Relaxed point defects in ZrW2O8 (P213)

Each is one defect in a periodic cell, named by the atoms that it adds and removes. Nearby atoms may have rearranged, and its site needn't be the most stable one. Unless it was free, the lattice is the bulk crystal's, which may come from another functional.

Rh in place of one Zr atom (O64RhW16Zr7, charge +3, atomic moments summing to 1.8 μB), relaxed in HSE06:
88
Lattice="9.2094 9.2094 0 9.2094 0 -9.2094 0 9.2094 -9.2094" pbc="T T T"
O 16.649 16.743 -18.073
O 14.095 15.528 -16.703
O 12.117 13.354 -16.57
Zr 16.025 16.075 -16.156
Rh 11.522 11.547 -16.087
O 11.022 9.711 -15.671
O 15.514 18.098 -15.612
O 13.298 11.09 -15.511
O 8.773 7.349 -15.437
W 10.182 8.214 -14.798
O 11.052 12.157 -14.299
O 15.593 15.581 -14.233
O 9.4 9.636 -14.096
O 13.688 13.678 -13.949
O 6.394 10.854 -13.499
O 15.502 10.917 -13.548
O 10.837 7.419 -13.352
W 14.669 14.667 -12.964
W 10.625 12.395 -12.572
O 8.898 12.023 -12.267
O 18.09 12.014 -12.118
O 10.914 14.099 -12.095
O 13.395 15.591 -12.054
O 10.864 4.899 -12.009
O 15.581 13.393 -12.039
O 6.83 6.826 -11.586
O 11.585 11.385 -11.55
Zr 16.071 11.474 -11.609
Zr 11.476 16.024 -11.551
Zr 7.019 11.506 -11.532
Zr 11.509 6.874 -11.399
O 7.631 9.531 -11.105
O 3.001 8.77 -11.039
O 16.737 9.562 -10.984
O 14.208 11.001 -10.963
O 12.042 8.774 -10.943
O 5.077 10.828 -10.921
O 9.562 16.656 -10.888
O 9.534 7.312 -10.783
W 7.83 7.826 -10.588
W 3.595 10.199 -10.181
W 12.941 10.08 -10.041
O 7.313 2.984 -9.633
O 7.499 12.044 -9.644
O 12.014 6.162 -9.515
O 12.025 15.513 -9.535
O 9.417 13.936 -9.292
O 9.634 4.264 -9.052
O 13.927 9.137 -9.021
O 7.31 7.633 -8.883
O 12 11.042 -8.815
O 4.258 9.405 -8.706
O 2.74 11.024 -8.699
W 8.402 12.952 -8.344
W 8.221 3.607 -8.248
W 12.384 5.859 -7.783
W 3.207 6.059 -7.828
O 7.46 5.066 -7.588
O 4.92 6.407 -7.562
O 9.767 2.68 -7.409
O 9.624 12.008 -7.383
O 12.074 13.59 -7.362
O 7.477 14.212 -7.421
O 6.873 11.575 -7.033
O 7.25 2.36 -6.948
Zr 6.885 7.015 -6.908
Zr 11.552 11.545 -6.887
O 11.378 6.897 -6.831
O 2.242 7.198 -6.844
O 8.769 7.505 -6.364
O 6.134 8.907 -6.405
O 11.057 9.623 -6.412
O 13.614 11.08 -6.378
W 6.071 1.386 -6.008
W 5.825 10.632 -6.039
W 10.091 8.399 -5.473
O 6.418 6.304 -5.051
O 11.058 12.073 -4.841
O 4.468 4.47 -4.734
O 9.154 9.425 -4.489
O 11.009 7.483 -4.201
W 5.456 5.452 -3.752
W 1.38 3.194 -3.163
O 4.169 6.416 -2.895
O 6.305 4.155 -2.789
O 6.843 6.831 -2.38
O 2.374 2.214 -2.036
W 7.838 7.839 -1.376

Rh in place of one Zr atom (O64RhW16Zr7, charge +2, atomic moments summing to 2.5 μB), relaxed in HSE06:
88
Lattice="9.2094 9.2094 0 9.2094 0 -9.2094 0 9.2094 -9.2094" pbc="T T T"
O 16.651 16.743 -18.067
O 14.107 15.523 -16.7
O 12.129 13.35 -16.596
Rh 11.524 11.527 -16.101
Zr 16.033 16.08 -16.149
O 10.978 9.733 -15.68
O 15.505 18.091 -15.612
O 13.35 11.036 -15.5
O 8.773 7.353 -15.448
W 10.148 8.248 -14.758
O 11.034 12.132 -14.277
O 15.608 15.571 -14.226
O 9.33 9.559 -13.963
O 13.687 13.685 -13.942
O 6.416 10.876 -13.523
O 15.52 10.921 -13.52
O 10.882 7.4 -13.37
W 14.671 14.669 -12.957
W 10.626 12.395 -12.565
O 8.895 12.026 -12.248
O 18.09 12.02 -12.129
O 10.925 14.108 -12.105
O 13.402 15.605 -12.055
O 10.875 4.899 -12.007
O 15.573 13.4 -12.021
O 6.831 6.827 -11.587
Zr 16.081 11.477 -11.596
Zr 11.479 16.033 -11.55
O 11.589 11.387 -11.538
Zr 7.006 11.51 -11.548
Zr 11.512 6.873 -11.412
O 2.968 8.774 -11.067
O 7.607 9.535 -11.084
O 16.744 9.557 -10.982
O 5.048 10.879 -11.017
O 12.045 8.776 -10.943
O 14.212 11.004 -10.939
O 9.561 16.648 -10.886
O 9.538 7.338 -10.811
W 7.831 7.83 -10.588
W 3.658 10.148 -10.17
W 12.935 10.084 -10.034
O 7.362 2.962 -9.647
O 7.476 12.042 -9.643
O 12.029 6.17 -9.525
O 12.017 15.504 -9.538
O 9.403 13.913 -9.288
O 9.554 4.468 -9.101
O 13.913 9.133 -9.012
O 7.338 7.609 -8.881
O 4.448 9.328 -8.857
O 11.994 11.043 -8.805
O 2.73 10.974 -8.687
W 8.255 3.664 -8.277
W 8.384 12.934 -8.337
W 12.395 5.853 -7.793
W 3.184 6.068 -7.821
O 7.402 5.047 -7.536
O 4.898 6.412 -7.546
O 9.735 2.739 -7.442
O 9.616 11.995 -7.379
O 7.476 14.21 -7.418
O 12.037 13.602 -7.336
O 7.222 2.344 -6.985
O 6.882 11.585 -7.031
Zr 6.872 7.005 -6.909
O 2.227 7.225 -6.866
Zr 11.549 11.548 -6.872
O 11.385 6.881 -6.832
O 8.775 7.477 -6.373
O 6.166 8.892 -6.391
O 11.04 9.616 -6.425
O 13.601 11.083 -6.383
W 6.068 1.39 -6.027
W 5.851 10.623 -6.024
W 10.082 8.386 -5.484
O 6.419 6.326 -5.033
O 11.085 12.038 -4.819
O 4.475 4.476 -4.734
O 9.134 9.406 -4.503
O 11.004 7.477 -4.209
W 5.46 5.459 -3.75
W 1.39 3.185 -3.144
O 4.177 6.42 -2.884
O 6.325 4.175 -2.79
O 6.838 6.835 -2.37
O 2.343 2.227 -1.986
W 7.841 7.838 -1.369

Rh in place of one Zr atom (O64RhW16Zr7, charge +1, atomic moments summing to 1.8 μB), loosely relaxed in HSE06:
88
Lattice="9.2094 9.2094 0 9.2094 0 -9.2094 0 9.2094 -9.2094" pbc="T T T"
O 16.616 16.725 -18.095
O 14.116 15.493 -16.715
O 12.072 13.328 -16.603
Rh 11.503 11.505 -16.125
Zr 16.085 16.119 -16.134
O 11.032 9.706 -15.731
O 13.326 11.029 -15.554
O 15.48 18.086 -15.601
O 8.796 7.478 -15.541
W 10.112 8.422 -14.736
O 11.028 12.075 -14.303
O 15.621 15.562 -14.225
O 13.686 13.683 -13.946
O 9.181 9.536 -13.837
O 6.36 10.884 -13.478
O 15.49 10.911 -13.51
O 10.959 7.549 -13.397
W 14.67 14.669 -12.96
W 10.603 12.409 -12.576
O 8.885 12.047 -12.221
O 10.884 4.94 -12.057
O 18.086 12.03 -12.149
O 10.913 14.116 -12.135
O 13.403 15.618 -12.068
O 15.563 13.403 -12.01
O 6.827 6.828 -11.59
O 11.577 11.412 -11.552
Zr 11.502 6.899 -11.485
Zr 6.936 11.501 -11.522
Zr 16.12 11.496 -11.544
Zr 11.496 16.084 -11.509
O 12.07 8.79 -10.964
O 7.564 9.538 -11.044
O 16.726 9.535 -11.013
O 9.538 7.375 -10.857
O 2.881 8.796 -10.942
O 5.022 10.96 -10.872
O 14.224 11.034 -10.921
O 9.534 16.615 -10.905
W 7.829 7.828 -10.591
W 3.683 10.114 -10
W 12.951 10.084 -10.037
O 7.481 2.879 -9.623
O 7.456 12.066 -9.629
O 12.047 6.2 -9.535
O 12.026 15.483 -9.541
O 9.406 13.922 -9.288
O 9.538 4.583 -9.234
O 13.924 9.132 -9.012
O 7.378 7.565 -8.88
O 4.581 9.186 -8.882
O 11.976 11.021 -8.828
O 2.689 11.034 -8.712
W 8.421 3.684 -8.306
W 8.381 12.949 -8.335
W 12.409 5.845 -7.818
W 3.212 6.018 -7.82
O 7.546 5.021 -7.459
O 4.941 6.362 -7.536
O 9.703 2.688 -7.383
O 9.592 11.978 -7.396
O 12.061 13.539 -7.365
O 7.495 14.222 -7.388
O 7.104 2.362 -6.961
O 6.869 11.574 -7.004
Zr 6.898 6.936 -6.918
Zr 11.538 11.538 -6.881
O 11.413 6.87 -6.842
O 2.25 7.103 -6.845
O 8.79 7.457 -6.351
O 6.195 8.883 -6.371
O 11.023 9.592 -6.44
O 13.54 11.056 -6.361
W 6.018 1.389 -5.998
W 5.842 10.601 -6.008
W 10.084 8.381 -5.468
O 6.432 6.307 -5.03
O 11.057 12.06 -4.878
O 4.472 4.465 -4.742
O 9.132 9.406 -4.495
O 11.031 7.495 -4.196
W 5.455 5.452 -3.757
W 1.39 3.212 -3.191
O 4.179 6.429 -2.905
O 6.31 4.18 -2.779
O 6.817 6.82 -2.391
O 2.361 2.248 -2.103
W 7.82 7.82 -1.39

Rh in place of one Zr atom (O64RhW16Zr7, atomic moments summing to 0.9 μB), loosely relaxed in HSE06:
88
Lattice="9.2094 9.2094 0 9.2094 0 -9.2094 0 9.2094 -9.2094" pbc="T T T"
O 16.607 16.722 -18.099
O 14.121 15.518 -16.716
O 12.09 13.353 -16.624
Rh 11.518 11.515 -16.118
Zr 16.086 16.132 -16.128
O 11.029 9.7 -15.686
O 8.793 7.503 -15.567
O 15.468 18.089 -15.602
O 13.377 10.997 -15.522
W 10.092 8.456 -14.722
O 11.003 12.115 -14.298
O 15.628 15.574 -14.213
O 13.686 13.698 -13.937
O 9.131 9.506 -13.782
O 6.336 10.891 -13.471
O 15.527 10.908 -13.5
O 10.971 7.561 -13.401
W 14.675 14.678 -12.951
W 10.588 12.423 -12.577
O 18.089 12.033 -12.157
O 8.867 12.056 -12.215
O 10.886 4.953 -12.084
O 10.908 14.127 -12.124
O 13.412 15.629 -12.054
O 15.568 13.413 -12.002
O 6.833 6.836 -11.581
O 11.568 11.411 -11.563
Zr 11.496 6.906 -11.507
Zr 6.917 11.499 -11.522
Zr 16.13 11.499 -11.535
Zr 11.5 16.1 -11.502
O 12.076 8.797 -10.985
O 7.561 9.547 -11.024
O 16.716 9.52 -11.028
O 9.545 7.4 -10.856
O 2.84 8.804 -10.936
O 14.215 11.052 -10.935
O 9.525 16.602 -10.912
O 5.018 10.969 -10.848
W 7.835 7.837 -10.582
W 12.941 10.1 -10.06
W 3.689 10.093 -9.969
O 7.497 2.838 -9.63
O 12.05 6.212 -9.55
O 7.428 12.08 -9.63
O 12.025 15.479 -9.542
O 9.502 4.633 -9.314
O 9.374 13.922 -9.268
O 13.915 9.155 -9.028
O 7.397 7.568 -8.872
O 4.609 9.108 -8.924
O 11.956 11.025 -8.848
O 2.69 11.001 -8.726
W 8.458 3.699 -8.339
W 8.347 12.943 -8.32
W 12.412 5.858 -7.829
W 3.213 6 -7.821
O 4.944 6.338 -7.532
O 9.648 2.701 -7.403
O 7.573 5.025 -7.443
O 9.573 11.965 -7.405
O 12.062 13.515 -7.384
O 7.477 14.224 -7.369
O 7.006 2.385 -6.97
O 6.891 11.572 -7.012
Zr 6.904 6.906 -6.92
Zr 11.514 11.527 -6.899
O 11.407 6.875 -6.847
O 2.245 7.062 -6.839
O 11.006 9.578 -6.468
O 6.218 8.862 -6.374
O 8.793 7.437 -6.331
O 13.485 11.025 -6.337
W 5.977 1.39 -5.991
W 5.873 10.587 -6.003
W 10.096 8.363 -5.474
O 6.427 6.304 -5.022
O 11.033 12.072 -4.911
O 4.457 4.465 -4.744
O 9.158 9.393 -4.489
O 11.056 7.487 -4.202
W 5.445 5.449 -3.759
W 1.39 3.221 -3.214
O 4.181 6.433 -2.903
O 6.297 4.181 -2.777
O 6.809 6.807 -2.389
O 2.378 2.257 -2.155
W 7.813 7.811 -1.394

Rh in place of one Zr atom (O64RhW16Zr7, charge -1), relaxed in HSE06:
88
Lattice="9.2094 9.2094 0 9.2094 0 -9.2094 0 9.2094 -9.2094" pbc="T T T"
O 16.598 16.715 -18.109
O 14.143 15.542 -16.719
O 12.134 13.398 -16.647
Rh 11.533 11.534 -16.095
Zr 16.103 16.135 -16.124
O 10.989 9.666 -15.661
O 8.789 7.508 -15.6
O 15.458 18.087 -15.597
O 13.395 10.981 -15.492
W 10.072 8.468 -14.703
O 10.981 12.135 -14.232
O 15.641 15.581 -14.202
O 13.702 13.7 -13.926
O 9.073 9.465 -13.739
O 6.325 10.889 -13.465
O 15.538 10.905 -13.483
O 10.99 7.565 -13.394
W 14.687 14.685 -12.942
W 10.581 12.43 -12.536
O 18.09 12.032 -12.17
O 8.854 12.054 -12.186
O 10.891 4.954 -12.094
O 10.906 14.145 -12.09
O 15.584 13.426 -11.989
O 13.427 15.639 -12.047
O 6.843 6.844 -11.574
Zr 11.501 6.908 -11.517
O 11.577 11.416 -11.524
Zr 6.903 11.499 -11.513
Zr 16.138 11.505 -11.527
Zr 11.506 16.103 -11.493
O 12.09 8.805 -11.011
O 16.717 9.519 -11.032
O 7.566 9.555 -11
O 9.556 7.419 -10.856
O 2.817 8.791 -10.913
O 5.027 10.987 -10.854
O 14.219 11.077 -10.937
O 9.519 16.595 -10.915
W 7.846 7.844 -10.575
W 12.936 10.115 -10.084
W 3.716 10.072 -9.951
O 7.508 2.818 -9.629
O 12.055 6.233 -9.566
O 7.409 12.086 -9.615
O 12.029 15.461 -9.539
O 9.463 4.682 -9.347
O 9.362 13.916 -9.252
O 13.918 9.168 -9.056
O 4.677 9.071 -8.954
O 7.422 7.566 -8.863
O 11.946 11.009 -8.851
O 2.759 10.992 -8.754
W 8.467 3.717 -8.348
W 8.335 12.934 -8.305
W 12.429 5.884 -7.838
W 3.224 5.974 -7.821
O 4.954 6.325 -7.53
O 9.665 2.761 -7.43
O 7.561 5.024 -7.43
O 9.568 11.945 -7.411
O 12.086 13.479 -7.401
O 7.48 14.216 -7.344
O 7 2.38 -6.965
O 6.894 11.573 -7.003
Zr 6.908 6.903 -6.92
Zr 11.512 11.512 -6.908
O 11.413 6.896 -6.845
O 2.245 7 -6.825
O 11.009 9.569 -6.473
O 6.228 8.851 -6.364
O 8.803 7.409 -6.33
O 13.479 11.019 -6.335
W 5.973 1.387 -5.986
W 5.881 10.58 -5.989
W 10.114 8.336 -5.484
O 6.432 6.305 -5.019
O 11.021 12.086 -4.94
O 4.462 4.46 -4.748
O 9.167 9.363 -4.502
O 11.077 7.483 -4.202
W 5.449 5.447 -3.762
W 1.39 3.225 -3.237
O 4.191 6.431 -2.905
O 6.307 4.19 -2.778
O 6.807 6.809 -2.401
O 2.384 2.245 -2.21
W 7.81 7.809 -1.4

Rh in place of one Zr atom (O64RhW16Zr7, charge -2, atomic moments summing to 1 μB), loosely relaxed in HSE06:
88
Lattice="9.2094 9.2094 0 9.2094 0 -9.2094 0 9.2094 -9.2094" pbc="T T T"
O 16.597 16.713 -18.114
O 12.202 13.586 -16.699
O 14.154 15.683 -16.719
Rh 11.543 11.543 -16.085
Zr 16.098 16.132 -16.125
O 8.777 7.383 -15.616
O 10.901 9.511 -15.61
O 15.493 18.104 -15.603
O 13.41 10.966 -15.478
W 10.007 8.361 -14.655
O 15.632 15.584 -14.194
O 10.948 12.172 -14.109
O 13.714 13.682 -13.911
O 8.98 9.34 -13.683
O 6.335 10.912 -13.483
O 15.545 10.904 -13.469
O 11.003 7.484 -13.379
W 14.691 14.681 -12.935
W 10.574 12.437 -12.431
O 18.095 12.029 -12.177
O 10.91 4.941 -12.074
O 8.84 12.04 -12.122
O 15.603 13.435 -11.977
O 10.895 14.162 -12.004
O 13.431 15.633 -12.04
O 6.85 6.847 -11.57
Zr 11.511 6.907 -11.523
Zr 6.903 11.497 -11.521
Zr 16.149 11.51 -11.521
Zr 11.505 16.103 -11.488
O 11.599 11.409 -11.446
O 12.12 8.817 -11.061
O 2.807 8.78 -10.979
O 16.715 9.523 -11.029
O 7.566 9.561 -10.977
O 9.567 7.444 -10.854
O 5.043 10.996 -10.912
O 14.228 11.097 -10.931
O 9.52 16.605 -10.903
W 7.854 7.85 -10.571
W 12.936 10.121 -10.106
W 3.753 10.035 -10.016
O 7.516 2.813 -9.635
O 12.052 6.334 -9.595
O 7.384 12.083 -9.608
O 12.026 15.475 -9.534
O 9.436 4.732 -9.388
O 9.325 13.923 -9.238
O 13.922 9.164 -9.084
O 4.72 9.018 -9.024
O 7.443 7.568 -8.857
O 2.813 10.957 -8.858
O 11.932 10.962 -8.844
W 8.473 3.751 -8.368
W 8.305 12.923 -8.297
W 12.434 6.051 -7.853
W 3.236 5.942 -7.828
O 9.68 2.827 -7.46
O 4.961 6.314 -7.527
O 12.127 13.432 -7.458
O 7.561 5.042 -7.425
O 9.56 11.941 -7.421
O 7.415 14.19 -7.35
O 6.992 2.404 -6.983
O 6.904 11.555 -7.003
Zr 6.902 6.907 -6.922
Zr 11.504 11.502 -6.923
O 2.237 6.896 -6.792
O 11.371 7.013 -6.837
O 6.213 8.834 -6.353
O 10.992 9.596 -6.433
O 8.782 7.428 -6.313
O 13.476 11.005 -6.339
W 5.98 1.399 -5.999
W 5.887 10.57 -5.978
W 10.111 8.329 -5.471
O 6.442 6.297 -5.02
O 10.998 12.14 -4.983
O 4.466 4.452 -4.75
O 9.173 9.348 -4.464
O 11.061 7.445 -4.204
W 5.456 5.443 -3.766
W 1.393 3.227 -3.264
O 4.211 6.43 -2.904
O 6.319 4.199 -2.774
O 6.817 6.811 -2.41
O 2.409 2.217 -2.297
W 7.811 7.813 -1.4

Rh in place of one Zr atom (O64RhW16Zr7, charge -3, atomic moments summing to 2 μB), relaxed in HSE06:
88
Lattice="9.2094 9.2094 0 9.2094 0 -9.2094 0 9.2094 -9.2094" pbc="T T T"
O 16.6 16.705 -18.115
O 12.201 13.614 -16.699
O 14.155 15.699 -16.706
Rh 11.562 11.564 -16.071
Zr 16.097 16.142 -16.124
O 8.77 7.389 -15.624
O 10.881 9.514 -15.556
O 15.488 18.112 -15.608
O 13.592 10.926 -15.423
W 9.995 8.35 -14.629
O 15.635 15.598 -14.188
O 10.929 12.215 -14.014
O 13.721 13.688 -13.907
O 8.956 9.301 -13.632
O 6.352 10.932 -13.495
O 11.01 7.458 -13.374
O 15.671 10.899 -13.449
W 14.7 14.685 -12.932
W 10.573 12.442 -12.345
O 18.117 12.022 -12.154
O 10.924 4.937 -12.064
O 8.834 12.03 -12.068
O 15.62 13.444 -11.984
O 13.445 15.627 -12.022
O 10.897 14.169 -11.925
O 6.865 6.856 -11.572
Zr 11.512 6.9 -11.52
Zr 6.904 11.501 -11.529
Zr 16.157 11.507 -11.521
Zr 11.509 16.102 -11.488
O 11.616 11.389 -11.391
O 12.141 8.809 -11.09
O 2.806 8.775 -11.04
O 16.722 9.519 -11.011
O 7.564 9.571 -10.954
O 5.053 11.005 -10.957
O 14.228 11.091 -10.958
O 9.582 7.475 -10.854
O 9.527 16.614 -10.902
W 7.865 7.859 -10.568
W 3.778 10.01 -10.069
W 12.951 10.107 -10.126
O 7.443 2.809 -9.653
O 12.065 6.34 -9.604
O 7.334 12.114 -9.613
O 12.015 15.501 -9.519
O 9.374 4.783 -9.409
O 9.274 13.952 -9.265
O 4.748 8.984 -9.078
O 13.954 9.139 -9.126
O 7.465 7.566 -8.856
O 2.832 10.919 -8.938
O 11.962 10.912 -8.825
W 8.378 3.796 -8.404
W 8.277 12.935 -8.309
W 12.434 6.071 -7.855
W 3.22 5.939 -7.819
O 9.503 2.862 -7.475
O 4.932 6.346 -7.509
O 9.586 11.959 -7.497
O 12.151 13.413 -7.484
O 7.461 5.056 -7.417
O 7.411 14.204 -7.342
O 6.855 2.433 -7.022
O 7.021 11.587 -7.024
Zr 6.89 6.91 -6.927
Zr 11.483 11.491 -6.937
O 2.206 6.863 -6.772
O 11.363 7.037 -6.844
O 6.315 8.82 -6.361
O 10.938 9.603 -6.417
O 8.789 7.375 -6.303
O 13.411 10.956 -6.27
W 5.934 1.398 -5.993
W 6.048 10.564 -5.968
W 10.106 8.29 -5.468
O 6.426 6.306 -5.016
O 10.945 12.189 -5.025
O 4.457 4.444 -4.745
O 9.163 9.278 -4.431
O 11.074 7.397 -4.22
W 5.451 5.441 -3.768
W 1.4 3.232 -3.287
O 4.217 6.429 -2.898
O 6.332 4.21 -2.783
O 2.446 2.199 -2.383
O 6.823 6.813 -2.416
W 7.816 7.809 -1.399
